Relaxed surfaces of VCuGa2 (P4/mmm)

Miller indices refer to the conventional cell with roughly a = 3.8 Å, c = 3.6 Å. A slab's termination, or an adsorbate's site, needn't be the most stable one. Unless it was free, the lattice is the bulk crystal's, which may come from another functional.

A (111) slab (4 Cu, 8 Ga and 4 V atoms), relaxed in RPBE:
16
Lattice="5.3807 0 0 2.5186 4.7548 0 0 0 21.2076" pbc="T T F"
Ga 2.724 0.041 7.051
Ga 1.311 2.388 7.051
Cu 4.011 2.414 7.187
V 0.032 0.019 7.454
Cu 1.44 0.867 9.468
Ga 4.081 0.859 9.477
Ga 2.669 3.205 9.477
V 5.359 3.226 9.523
V 2.883 1.736 11.684
Ga 5.574 1.757 11.731
Ga 4.161 4.103 11.731
Cu 6.802 4.095 11.74
V 0.311 0.187 13.754
Cu 4.232 2.547 14.021
Ga 3 0.166 14.156
Ga 1.551 2.574 14.156

A (111) slab with H added as an adsorbate (4 Cu, 8 Ga, 1 H and 4 V atoms), relaxed in RPBE with the first 8 atoms held:
17
Lattice="5.3807 0 0 2.5186 4.7548 0 0 0 21.2076" pbc="T T F"
Ga 2.724 0.041 5.801
Ga 1.311 2.388 5.801
Cu 4.011 2.414 5.937
V 0.032 0.019 6.204
Cu 1.44 0.867 8.218
Ga 4.081 0.859 8.227
Ga 2.669 3.205 8.227
V 5.359 3.226 8.273
V 2.879 1.719 10.45
Ga 5.568 1.759 10.465
Ga 4.148 4.107 10.464
Cu 6.806 4.085 10.483
V 0.334 0.22 12.521
Cu 4.247 2.56 12.807
Ga 2.998 0.138 12.872
Ga 1.718 2.633 12.874
H 5.479 1.674 13.616

A (111) slab with H added as an adsorbate (4 Cu, 8 Ga, 1 H and 4 V atoms), relaxed in RPBE with the first 8 atoms held:
17
Lattice="5.3807 0 0 2.5186 4.7548 0 0 0 21.2076" pbc="T T F"
Ga 2.724 0.041 5.801
Ga 1.311 2.388 5.801
Cu 4.011 2.414 5.937
V 0.032 0.019 6.204
Cu 1.44 0.867 8.218
Ga 4.081 0.859 8.227
Ga 2.669 3.205 8.227
V 5.359 3.226 8.273
Cu 6.82 4.105 10.424
V 2.865 1.725 10.477
Ga 5.565 1.755 10.469
Ga 4.156 4.097 10.469
V 0.385 0.232 12.515
Cu 4.241 2.553 12.751
Ga 3.083 0.165 12.852
Ga 1.589 2.647 12.852
H 1.45 0.873 13.807
